Relaxed structures from a DFT study of Gd in place of Hf paired with a vacancy of O at the 180° domain wall on (010) in polar orthorhombic (Pca21) HfO2

They can include metastable forms and reference structures, such as a clean host or a free molecule. Learned potentials proposed many of the starting structures, and made any amorphous part.

The defect with the wall at one place (GdHf55O111, charge +1), relaxed in r2SCAN+rVV10:
167
Lattice="5.0433 5.2312 0 -5.0433 5.2312 0 0.0001 0.0002 35.0619" pbc="T T T"
O -1.247 1.357 0.247
O -3.769 6.472 0.249
O 1.274 6.473 0.249
O -1.247 6.589 0.248
Hf 0.048 2.79 1.176
Hf -2.473 5.043 1.177
Hf 2.57 5.043 1.178
Hf 0.049 8.021 1.177
O -3.119 3.271 2.119
O 1.924 3.271 2.119
O -0.596 4.564 2.119
O -0.597 9.795 2.119
O -0.595 1.946 2.901
O -3.115 5.89 2.901
O 1.927 5.89 2.901
O -0.595 7.177 2.901
Hf 0.055 0.173 3.853
Hf 0.055 5.405 3.854
Hf -2.467 7.665 3.854
Hf 2.577 7.665 3.854
O -1.212 3.856 4.792
O -3.734 3.985 4.791
O 1.31 3.985 4.791
O -1.212 9.087 4.791
O 1.31 1.37 5.228
O -1.211 6.471 5.228
O 3.832 6.471 5.228
O 1.31 6.602 5.228
Hf 0.05 2.791 6.162
Hf -2.472 5.053 6.163
Hf 2.572 5.053 6.163
Hf 0.05 8.022 6.162
O -3.127 3.281 7.119
O 1.916 3.281 7.119
O -0.604 4.564 7.118
O -0.604 9.795 7.118
O -0.612 1.956 7.9
O -3.132 5.892 7.9
O 1.91 5.892 7.9
O -0.612 7.187 7.9
Hf 0.03 0.184 8.839
Hf 0.029 5.415 8.839
Hf -2.492 7.666 8.84
Hf 2.551 7.666 8.84
O 1.252 3.868 9.77
O -1.27 3.985 9.769
O 3.773 3.985 9.769
O 1.252 9.099 9.77
O 1.279 1.374 10.229
O -1.242 6.479 10.231
O 3.801 6.479 10.231
O 1.279 6.604 10.23
Hf -0.025 2.802 11.128
Hf -2.547 5.054 11.13
Hf 2.497 5.054 11.13
Hf -0.025 8.031 11.131
O -1.9 3.287 12.102
O 3.141 3.286 12.101
O 0.62 4.569 12.104
O 0.618 9.802 12.101
O 0.597 1.957 12.878
O -1.928 5.897 12.882
O 3.118 5.901 12.88
O 0.595 7.19 12.881
Hf -0.06 0.189 13.805
Hf -0.062 5.413 13.809
Hf -2.586 7.676 13.805
Hf 2.462 7.678 13.808
O 1.206 3.858 14.778
O -1.312 3.998 14.783
O 3.728 3.999 14.774
O 1.21 9.102 14.772
O 1.192 1.249 15.213
O -1.327 1.39 15.203
O 1.194 6.479 15.204
O -1.33 6.622 15.207
Hf -0.061 2.795 16.132
Hf -2.586 5.071 16.124
Hf 2.459 5.067 16.115
Hf -0.067 8.043 16.102
O -1.913 3.31 17.118
O 3.137 3.312 17.132
O 0.599 4.562 17.107
O 0.593 9.8 17.111
O 0.591 7.185 17.846
O 0.592 1.954 17.907
O -1.945 5.925 17.871
O 3.116 5.902 17.85
Hf -0.078 0.179 18.817
Hf -0.072 5.459 18.776
Hf -2.592 7.698 18.816
Hf 2.414 7.671 18.773
O 1.187 3.922 19.736
O -1.326 4.018 19.749
O 1.212 9.116 19.725
O 3.712 4.012 19.829
O 1.166 6.471 20.226
O -1.349 6.643 20.199
O 3.674 6.64 20.158
O 1.154 1.33 20.332
Hf -0.161 2.899 20.954
Hf -2.587 5.089 21.167
Hf 2.457 5.061 21.168
Hf -0.05 8.032 21.154
O -4.337 4.532 22.028
O -1.811 3.365 22.177
O 0.68 4.349 22.205
O 3.231 3.377 22.26
O 3.136 6.041 22.783
O -2.011 5.985 22.901
O 0.579 7.136 22.887
Gd 4.978 5.267 23.894
Hf -0.043 5.359 23.884
Hf 2.463 7.664 23.89
Hf -2.397 7.725 24.026
O 1.197 3.796 24.78
O -1.317 4.02 24.842
O 3.71 3.938 25
O 1.255 8.944 24.968
O 1.225 6.369 25.211
O -3.759 6.546 25.171
O -1.348 1.434 25.28
O -1.235 6.582 25.286
Hf -0.041 2.771 26.235
Hf -2.564 5.046 26.258
Hf 2.469 5.07 26.304
Hf -0.011 7.969 26.322
O -1.847 3.319 27.235
O 0.659 4.531 27.198
O -4.39 4.554 27.209
O -1.851 8.523 27.264
O 0.684 1.904 27.913
O -1.827 5.918 27.928
O 3.209 5.923 27.947
O 0.728 7.115 27.949
Hf -0.011 0.16 28.949
Hf -0.014 5.379 28.952
Hf -2.54 7.659 28.951
Hf 2.53 7.674 28.959
O 1.236 3.834 29.87
O -1.28 3.994 29.887
O 3.763 3.994 29.884
O 1.24 9.065 29.868
O -1.264 1.371 30.298
O -3.795 6.454 30.294
O 1.254 6.456 30.3
O -1.266 6.595 30.29
Hf -0.018 2.783 31.274
Hf -2.544 5.045 31.272
Hf 2.503 5.045 31.268
Hf -0.02 8.011 31.264
O -1.886 3.268 32.202
O 0.638 4.557 32.202
O -1.888 8.495 32.2
O 0.636 9.787 32.2
O 0.656 1.936 32.977
O -1.868 5.889 32.976
O 3.176 5.889 32.975
O 0.652 7.17 32.977
Hf 0.003 0.17 33.945
Hf 0.004 5.403 33.945
Hf -2.518 7.658 33.946
Hf 2.524 7.657 33.946
O -1.219 3.854 34.851
O -3.74 3.976 34.851
O 1.303 3.976 34.851
O -1.219 9.086 34.851

The defect with the wall at one place (GdHf55O111, charge +1), relaxed in r2SCAN+rVV10:
167
Lattice="5.0433 5.2312 0 -5.0433 5.2312 0 0.0001 0.0002 35.0619" pbc="T T T"
O -1.218 1.375 0.221
O -3.741 6.481 0.222
O 1.303 6.48 0.222
O -1.218 6.605 0.221
Hf 0.086 2.803 1.119
Hf -2.436 5.055 1.121
Hf 2.608 5.055 1.122
Hf 0.086 8.033 1.122
O -3.08 3.287 2.092
O 1.961 3.288 2.093
O -0.559 4.571 2.095
O -0.557 9.803 2.092
O -0.537 1.958 2.869
O -3.057 5.902 2.871
O 1.989 5.899 2.874
O -0.534 7.191 2.872
Hf 0.121 0.19 3.796
Hf 0.123 5.414 3.8
Hf -2.401 7.679 3.799
Hf 2.646 7.677 3.796
O -1.145 3.859 4.769
O -3.667 4 4.765
O 1.373 3.999 4.774
O -1.149 9.103 4.763
O -1.131 1.25 5.204
O -1.133 6.48 5.195
O -3.656 6.622 5.194
O 1.391 6.623 5.198
Hf 0.122 2.796 6.124
Hf -2.398 5.068 6.106
Hf 2.647 5.072 6.115
Hf 0.128 8.045 6.093
O -3.076 3.312 7.123
O 1.974 3.311 7.109
O -0.538 4.564 7.098
O -0.532 9.801 7.103
O -3.055 5.903 7.841
O -0.53 7.186 7.837
O -0.531 1.955 7.898
O 2.006 5.926 7.862
Hf 0.139 0.18 8.809
Hf 0.133 5.46 8.767
Hf -2.353 7.672 8.764
Hf 2.653 7.699 8.807
O -1.127 3.923 9.727
O 1.387 4.018 9.74
O -1.151 9.117 9.716
O -3.651 4.013 9.82
O -3.613 6.641 10.149
O -1.105 6.471 10.217
O 1.41 6.643 10.19
O -1.093 1.332 10.322
Hf 0.223 2.9 10.945
Hf 0.111 8.033 11.145
Hf -2.396 5.061 11.16
Hf 2.648 5.09 11.159
O -0.644 9.765 12.018
O 1.872 3.366 12.168
O -0.62 4.349 12.197
O -3.17 3.377 12.251
O -3.076 6.041 12.774
O 2.071 5.985 12.892
O -0.518 7.137 12.878
Gd -4.917 5.267 13.886
Hf 0.103 5.359 13.876
Hf -2.403 7.664 13.882
Hf 2.457 7.725 14.018
O -1.137 3.796 14.771
O 1.377 4.02 14.833
O -3.651 3.937 14.992
O -1.194 8.944 14.959
O -1.224 1.314 15.162
O -1.165 6.37 15.202
O 1.295 6.581 15.278
O -3.635 6.665 15.272
Hf 0.101 2.771 16.227
Hf 2.624 5.046 16.249
Hf -2.408 5.07 16.296
Hf 0.072 7.969 16.313
O 1.908 3.319 17.226
O -0.598 4.531 17.189
O -0.592 9.785 17.2
O -3.131 3.291 17.255
O -0.623 1.904 17.904
O -3.148 5.922 17.939
O 1.888 5.918 17.919
O -0.667 7.115 17.94
Hf 0.071 0.16 18.941
Hf 0.074 5.379 18.943
Hf 2.6 7.659 18.942
Hf -2.469 7.674 18.95
O -1.175 3.834 19.861
O -3.702 3.994 19.875
O 1.341 3.994 19.878
O -1.18 9.065 19.859
O -1.194 6.456 20.291
O 3.855 6.454 20.285
O -3.719 6.603 20.289
O 1.326 6.595 20.281
Hf 0.078 2.783 21.265
Hf -2.442 5.045 21.259
Hf 2.605 5.045 21.263
Hf 0.08 8.011 21.256
O -3.094 3.264 22.191
O 1.947 3.268 22.193
O -0.577 4.557 22.193
O -0.576 9.787 22.191
O -0.595 1.936 22.968
O -3.116 5.889 22.966
O 1.928 5.889 22.968
O -0.591 7.17 22.968
Hf 0.058 0.17 23.937
Hf 0.057 5.403 23.936
Hf -2.463 7.657 23.937
Hf 2.578 7.658 23.938
O 1.28 3.854 24.842
O -1.242 3.977 24.842
O 3.801 3.976 24.842
O 1.28 9.086 24.842
O 1.308 1.358 25.3
O -1.213 6.473 25.302
O 3.83 6.473 25.302
O 1.308 6.59 25.301
Hf 0.012 2.79 26.229
Hf -2.51 5.043 26.231
Hf 2.534 5.043 26.23
Hf 0.012 8.022 26.23
O -1.863 3.272 27.172
O -4.386 4.564 27.172
O 0.657 4.564 27.172
O -1.863 8.503 27.172
O 0.656 1.947 27.953
O -1.866 5.891 27.954
O 3.176 5.891 27.954
O 0.656 7.178 27.954
Hf 0.006 0.174 28.907
Hf 0.006 5.405 28.907
Hf -2.516 7.666 28.908
Hf 2.527 7.666 28.908
O 1.273 3.857 29.845
O -1.249 3.986 29.844
O 3.794 3.986 29.844
O 1.273 9.088 29.845
O -1.249 1.371 30.281
O -3.771 6.472 30.281
O 1.272 6.472 30.281
O -1.249 6.603 30.281
Hf 0.01 2.792 31.215
Hf -2.511 5.054 31.216
Hf 2.532 5.054 31.216
Hf 0.01 8.023 31.215
O -1.855 3.283 32.172
O -4.378 4.565 32.171
O 0.665 4.565 32.171
O -1.855 8.514 32.172
O 0.673 1.956 32.953
O -1.849 5.893 32.953
O 3.193 5.893 32.953
O 0.673 7.188 32.953
Hf 0.031 0.185 33.892
Hf 0.032 5.417 33.892
Hf -2.49 7.667 33.893
Hf 2.553 7.667 33.893
O -1.191 3.869 34.823
O -3.712 3.986 34.822
O 1.331 3.986 34.822
O -1.191 9.1 34.823

The defect with the wall at one place (GdHf55O111, charge +1), relaxed in r2SCAN+rVV10:
167
Lattice="5.0433 5.2312 0 -5.0433 5.2312 0 0.0001 0.0002 35.0619" pbc="T T T"
O -1.269 1.366 0.236
O -3.791 6.477 0.237
O 1.252 6.477 0.237
O -1.269 6.597 0.236
Hf 0.028 2.795 1.151
Hf -2.494 5.05 1.152
Hf 2.55 5.05 1.151
Hf 0.028 8.027 1.15
O -3.14 3.28 2.107
O 1.903 3.279 2.107
O -0.618 4.568 2.106
O -0.618 9.799 2.106
O -0.61 1.955 2.889
O -3.131 5.894 2.889
O 1.912 5.895 2.889
O -0.61 7.186 2.889
Hf 0.039 0.18 3.828
Hf 0.039 5.412 3.827
Hf -2.482 7.671 3.829
Hf 2.56 7.671 3.828
O -1.233 3.864 4.779
O -3.754 3.99 4.779
O 1.289 3.991 4.778
O -1.233 9.094 4.779
O 1.297 1.377 5.215
O -1.224 6.476 5.216
O 3.819 6.477 5.215
O 1.297 6.609 5.216
Hf 0.033 2.797 6.134
Hf -2.489 5.06 6.136
Hf 2.554 5.06 6.137
Hf 0.033 8.027 6.137
O -3.144 3.29 7.105
O 1.898 3.29 7.104
O -0.624 4.568 7.108
O -0.622 9.799 7.106
O -0.623 1.965 7.885
O -3.148 5.897 7.888
O 1.899 5.895 7.89
O -0.625 7.194 7.889
Hf 0.016 0.194 8.812
Hf 0.016 5.419 8.816
Hf -2.509 7.669 8.813
Hf 2.541 7.673 8.814
O 1.238 3.869 9.756
O -1.28 3.986 9.761
O 3.758 3.988 9.752
O 1.241 9.112 9.752
O 1.267 1.383 10.225
O -1.256 6.484 10.22
O 3.79 6.483 10.216
O 1.267 6.617 10.216
Hf -0.038 2.803 11.118
Hf -2.563 5.063 11.11
Hf 2.483 5.059 11.1
Hf -0.043 8.05 11.087
O -1.919 3.292 12.085
O 3.13 3.294 12.099
O 0.592 4.58 12.073
O 0.587 9.817 12.078
O 0.578 7.2 12.85
O 0.581 1.966 12.908
O -1.958 5.911 12.874
O 3.101 5.887 12.855
Hf -0.072 0.182 13.802
Hf -0.067 5.463 13.761
Hf -2.587 7.694 13.802
Hf 2.42 7.667 13.76
O 1.194 3.927 14.716
O -1.32 4.012 14.727
O 1.219 9.122 14.705
O 3.719 4.006 14.809
O 3.683 6.635 15.149
O 1.175 6.474 15.213
O -1.34 6.638 15.188
O 1.165 1.333 15.319
Hf -0.154 2.9 15.935
Hf -2.579 5.088 16.149
Hf -0.043 8.033 16.136
Hf 2.464 5.06 16.151
O -4.332 4.534 17.009
O -1.805 3.363 17.158
O 3.236 3.377 17.241
O 0.684 4.35 17.186
O 3.134 6.038 17.769
O -2.009 5.984 17.885
O 0.58 7.139 17.87
Gd 4.979 5.266 18.876
Hf -0.04 5.359 18.867
Hf 2.465 7.665 18.873
Hf -2.395 7.725 19.008
O 1.198 3.797 19.762
O -1.315 4.021 19.824
O 3.712 3.938 19.983
O 1.256 8.944 19.95
O 1.226 6.37 20.194
O -3.758 6.547 20.151
O -1.347 1.435 20.262
O -1.233 6.582 20.269
Hf -0.039 2.771 21.217
Hf -2.562 5.046 21.241
Hf 2.47 5.071 21.286
Hf -0.01 7.969 21.304
O -1.844 3.321 22.219
O 0.661 4.529 22.182
O -4.387 4.553 22.193
O -1.847 8.526 22.249
O 0.685 1.903 22.893
O -1.826 5.92 22.909
O 3.21 5.925 22.928
O 0.729 7.114 22.93
Hf -0.014 0.159 23.931
Hf -0.017 5.378 23.933
Hf -2.543 7.661 23.933
Hf 2.527 7.676 23.941
O 1.231 3.83 24.858
O -1.285 3.998 24.875
O 3.758 3.999 24.872
O 1.236 9.06 24.856
O -1.267 1.378 25.277
O -3.798 6.448 25.273
O 1.251 6.45 25.279
O -1.269 6.601 25.269
Hf -0.021 8.008 26.25
Hf -0.019 2.779 26.259
Hf -2.546 5.049 26.258
Hf 2.501 5.048 26.254
O -1.865 3.284 27.207
O 0.658 4.541 27.207
O -1.868 8.511 27.204
O 0.657 9.771 27.205
O 0.668 1.917 27.942
O -1.855 5.908 27.941
O 3.189 5.909 27.94
O 0.664 7.151 27.942
Hf -0.017 0.162 28.93
Hf -0.017 5.396 28.93
Hf -2.539 7.667 28.931
Hf 2.502 7.666 28.931
O 1.238 3.842 29.863
O -1.285 3.989 29.862
O 3.759 3.989 29.862
O 1.237 9.073 29.863
O -1.279 1.368 30.288
O -3.801 6.463 30.289
O 1.243 6.463 30.289
O -1.278 6.6 30.289
Hf -0.028 2.786 31.242
Hf -2.549 5.048 31.243
Hf 2.494 5.048 31.244
Hf -0.028 8.017 31.243
O -1.897 3.273 32.187
O 3.146 3.273 32.187
O 0.623 4.562 32.187
O 0.623 9.793 32.187
O 0.633 1.947 32.966
O -1.89 5.891 32.966
O 3.153 5.891 32.966
O 0.633 7.178 32.966
Hf -0.016 0.177 33.919
Hf -0.016 5.408 33.919
Hf -2.538 7.663 33.92
Hf 2.505 7.663 33.92
O -1.241 3.862 34.839
O -3.762 3.98 34.838
O 1.281 3.98 34.838
O -1.242 9.093 34.839

The defect with the wall at one place (GdHf55O111, charge +1), relaxed in r2SCAN+rVV10:
167
Lattice="5.0433 5.2312 0 -5.0433 5.2312 0 0.0001 0.0002 35.0619" pbc="T T T"
O -1.271 1.369 0.235
O -3.794 6.481 0.236
O 1.25 6.481 0.236
O -1.271 6.6 0.235
Hf 0.025 2.799 1.151
Hf -2.497 5.054 1.153
Hf 2.547 5.054 1.152
Hf 0.025 8.03 1.151
O -3.147 3.286 2.109
O 1.896 3.286 2.109
O -0.624 4.571 2.108
O -0.624 9.802 2.108
O -0.617 1.959 2.887
O -3.137 5.901 2.888
O 1.907 5.901 2.888
O -0.617 7.191 2.887
Hf 0.035 0.186 3.828
Hf 0.035 5.417 3.828
Hf -2.486 7.677 3.829
Hf 2.556 7.677 3.829
O -1.238 3.866 4.785
O -3.758 4.001 4.785
O 1.285 4.001 4.785
O -1.237 9.097 4.785
O 1.292 1.391 5.212
O -1.229 6.477 5.212
O 3.814 6.478 5.213
O 1.291 6.622 5.212
Hf 0.025 2.801 6.139
Hf -2.498 5.07 6.14
Hf 2.546 5.071 6.142
Hf 0.024 8.031 6.14
O -3.178 3.314 7.129
O 1.866 3.314 7.129
O -0.656 4.561 7.128
O 4.389 4.561 7.129
O -0.648 1.958 7.873
O -3.171 5.924 7.871
O 1.875 5.921 7.872
O -0.652 7.186 7.872
Hf 0.021 0.196 8.815
Hf 0.019 5.422 8.817
Hf -2.502 7.685 8.818
Hf 2.545 7.691 8.819
O -1.254 3.876 9.79
O -3.775 4.016 9.784
O 1.269 4.006 9.785
O -1.251 9.107 9.787
O 1.286 1.395 10.222
O -1.236 6.489 10.216
O 3.808 6.487 10.221
O 1.283 6.628 10.206
Hf 0.017 2.807 11.141
Hf -2.505 5.079 11.139
Hf 2.538 5.068 11.119
Hf 0.02 8.044 11.118
O -3.154 3.303 12.088
O 1.89 3.303 12.111
O -0.642 4.583 12.107
O 4.397 4.582 12.132
O -0.622 1.979 12.912
O -3.155 5.91 12.928
O 1.854 5.92 12.859
O -0.642 7.228 12.885
Hf 0.013 0.172 13.831
Hf -0.003 5.47 13.787
Hf 2.493 7.649 13.786
Hf -2.515 7.693 13.825
O 1.215 3.924 14.714
O -1.303 4 14.722
O 1.247 9.088 14.71
O 3.745 3.973 14.802
O -1.268 6.487 15.219
O 3.762 6.475 15.198
O 1.255 6.589 15.242
O 1.254 1.45 15.32
Hf -0.14 2.896 15.928
Hf -0.027 8.027 16.137
Hf 2.485 5.036 16.158
Hf -2.564 5.067 16.159
O -4.384 4.589 16.958
O -1.835 3.315 17.137
O 3.205 3.336 17.218
O 0.644 4.363 17.165
O 3.07 5.981 17.826
O -2.018 5.944 17.91
O 0.549 7.17 17.905
Gd 4.991 5.264 18.877
Hf -0.027 5.358 18.874
Hf 2.469 7.649 18.887
Hf -2.38 7.707 19.009
O 1.216 3.796 19.751
O -1.298 4.005 19.819
O 1.27 8.95 19.949
O 3.729 3.923 19.977
O 1.236 6.374 20.21
O -3.748 6.547 20.155
O -1.329 1.422 20.269
O -1.223 6.565 20.28
Hf -0.025 2.768 21.215
Hf -2.55 5.039 21.241
Hf 2.485 5.061 21.283
Hf 0.002 7.965 21.303
O -1.838 3.313 22.214
O 0.669 4.528 22.177
O -4.381 4.55 22.191
O -1.843 8.516 22.244
O 0.688 1.9 22.895
O -1.825 5.911 22.914
O 3.21 5.917 22.929
O 0.726 7.115 22.937
Hf -0.008 0.156 23.93
Hf -0.01 5.374 23.933
Hf -2.536 7.655 23.933
Hf 2.532 7.672 23.94
O 1.237 3.827 24.856
O -1.279 3.994 24.873
O 3.764 3.994 24.87
O 1.242 9.059 24.856
O -1.261 1.374 25.276
O -3.792 6.446 25.273
O 1.258 6.447 25.279
O -1.262 6.597 25.269
Hf -0.016 8.006 26.249
Hf -0.014 2.777 26.258
Hf -2.54 5.046 26.258
Hf 2.507 5.046 26.253
O -1.861 3.282 27.206
O 0.663 4.54 27.206
O -1.863 8.51 27.204
O 0.661 9.77 27.204
O 0.672 1.916 27.941
O -1.852 5.907 27.941
O 3.192 5.908 27.939
O 0.668 7.15 27.942
Hf -0.015 0.162 28.93
Hf -0.015 5.395 28.93
Hf -2.536 7.666 28.931
Hf 2.505 7.665 28.931
O 1.239 3.842 29.863
O -1.283 3.989 29.862
O 3.76 3.989 29.862
O 1.239 9.073 29.863
O -1.277 1.368 30.287
O -3.799 6.463 30.288
O 1.244 6.463 30.289
O -1.277 6.6 30.288
Hf -0.027 2.787 31.242
Hf -2.548 5.048 31.244
Hf 2.495 5.048 31.244
Hf -0.027 8.019 31.243
O -1.896 3.275 32.187
O 3.147 3.275 32.187
O 0.624 4.564 32.187
O 0.624 9.795 32.187
O 0.633 1.948 32.965
O -1.89 5.894 32.966
O 3.153 5.894 32.966
O 0.633 7.179 32.965
Hf -0.017 0.18 33.919
Hf -0.018 5.411 33.919
Hf -2.539 7.666 33.92
Hf 2.504 7.666 33.921
O -1.244 3.865 34.839
O -3.764 3.984 34.838
O 1.279 3.984 34.838
O -1.244 9.097 34.839

The defect with the wall at one place (GdHf55O111, charge +1), relaxed in r2SCAN+rVV10:
167
Lattice="5.0433 5.2312 0 -5.0433 5.2312 0 0.0001 0.0002 35.0619" pbc="T T T"
O -1.217 1.366 0.232
O -3.739 6.477 0.233
O 1.304 6.476 0.233
O -1.216 6.598 0.232
Hf 0.084 2.796 1.146
Hf -2.438 5.049 1.147
Hf 2.605 5.049 1.147
Hf 0.084 8.027 1.145
O -3.083 3.28 2.104
O 1.96 3.28 2.104
O -0.561 4.567 2.104
O -0.561 9.799 2.104
O -0.547 1.953 2.882
O -3.068 5.897 2.882
O 1.975 5.897 2.883
O -0.547 7.184 2.882
Hf 0.109 0.179 3.822
Hf 0.109 5.411 3.822
Hf -2.413 7.673 3.823
Hf 2.63 7.673 3.823
O -1.159 3.859 4.779
O -3.68 3.995 4.779
O 1.363 3.996 4.779
O -1.16 9.09 4.78
O -1.151 1.24 5.207
O -1.151 6.471 5.207
O -3.673 6.616 5.206
O 1.37 6.615 5.207
Hf 0.107 2.795 6.132
Hf -2.416 5.063 6.134
Hf 2.628 5.063 6.134
Hf 0.106 8.025 6.134
O -3.092 3.306 7.124
O 1.949 3.307 7.125
O -0.571 4.552 7.126
O -0.569 9.785 7.123
O -0.558 1.944 7.863
O -3.079 5.917 7.864
O 1.967 5.913 7.867
O -0.556 7.177 7.865
Hf 0.119 0.188 8.808
Hf 0.12 5.411 8.812
Hf -2.404 7.682 8.811
Hf 2.644 7.681 8.808
O -1.147 3.854 9.786
O -3.669 4.006 9.781
O 1.371 4.005 9.791
O -1.151 9.098 9.78
O -1.131 1.246 10.213
O -1.133 6.477 10.204
O -3.656 6.626 10.204
O 1.39 6.627 10.206
Hf 0.12 2.796 11.138
Hf -2.4 5.069 11.121
Hf 2.644 5.074 11.129
Hf 0.126 8.044 11.108
O -3.08 3.313 12.134
O 1.972 3.311 12.122
O -0.542 4.564 12.112
O -0.538 9.802 12.116
O -0.538 1.957 12.911
O -3.064 5.902 12.857
O 1.994 5.928 12.875
O -0.543 7.188 12.852
Hf 0.124 0.179 13.823
Hf 0.12 5.465 13.781
Hf -2.367 7.67 13.78
Hf 2.64 7.699 13.821
O -1.142 3.931 14.739
O 1.372 4.016 14.74
O -1.166 9.116 14.727
O -3.666 4.006 14.828
O -1.118 6.475 15.242
O -3.627 6.627 15.172
O 1.392 6.643 15.206
O -1.115 1.341 15.325
Hf 0.213 2.9 15.949
Hf -2.408 5.056 16.167
Hf 2.632 5.089 16.169
Hf 0.092 8.04 16.159
O -0.627 9.811 17.003
O 1.903 3.337 17.137
O -0.615 4.338 17.207
O -3.176 3.372 17.251
O -3.04 6.019 17.819
O 2.01 5.951 17.905
O -0.525 7.178 17.924
Gd -4.916 5.25 18.898
Hf 0.025 5.375 18.901
Hf -2.453 7.676 18.904
Hf 2.408 7.689 19.012
O 1.216 3.845 19.775
O -1.311 3.986 19.789
O 3.72 3.898 19.925
O 1.255 8.97 20.016
O -1.239 1.371 20.107
O -1.218 6.446 20.258
O 1.25 6.514 20.298
O -3.678 6.628 20.316
Hf 0.003 2.773 21.224
Hf 2.505 5.037 21.229
Hf -2.518 5.05 21.275
Hf -0.073 7.963 21.321
O -1.838 3.285 22.189
O 3.155 3.283 22.235
O 0.67 4.548 22.163
O 0.64 9.785 22.2
O 0.664 1.931 22.943
O -1.827 5.913 22.941
O 3.211 5.924 22.881
O 0.679 7.145 22.971
Hf -0.008 0.166 23.927
Hf 0.006 5.378 23.939
Hf 2.528 7.669 23.927
Hf -2.537 7.659 23.957
O 1.247 3.836 24.865
O -1.271 3.989 24.862
O 3.77 3.994 24.862
O 1.255 9.066 24.858
O -1.262 1.374 25.265
O -3.782 6.45 25.285
O 1.272 6.447 25.281
O -1.251 6.593 25.284
Hf 0.002 8.008 26.248
Hf -0.008 2.775 26.257
Hf -2.524 5.045 26.255
Hf 2.521 5.048 26.257
O -1.846 3.281 27.203
O -4.367 4.539 27.204
O 0.676 4.538 27.205
O -1.844 8.511 27.201
O 0.69 1.92 27.943
O -1.835 5.903 27.945
O 3.216 5.908 27.939
O 0.691 7.15 27.939
Hf 0.014 0.163 28.93
Hf 0.011 5.395 28.929
Hf -2.509 7.664 28.929
Hf 2.532 7.664 28.931
O 1.271 3.843 29.86
O -1.252 3.986 29.86
O 3.792 3.988 29.859
O 1.271 9.073 29.861
O -1.246 1.368 30.287
O -3.767 6.462 30.288
O 1.276 6.462 30.286
O -1.245 6.6 30.288
Hf 0.009 2.785 31.24
Hf -2.512 5.048 31.242
Hf 2.531 5.048 31.242
Hf 0.009 8.017 31.241
O -1.856 3.275 32.185
O -4.379 4.561 32.185
O 0.664 4.561 32.184
O -1.856 8.506 32.185
O 0.678 1.947 32.963
O -1.844 5.891 32.963
O 3.199 5.89 32.963
O 0.679 7.178 32.963
Hf 0.033 0.178 33.917
Hf 0.033 5.409 33.917
Hf -2.489 7.662 33.918
Hf 2.554 7.662 33.918
O -1.189 3.861 34.835
O -3.71 3.981 34.834
O 1.333 3.981 34.834
O -1.189 9.092 34.835
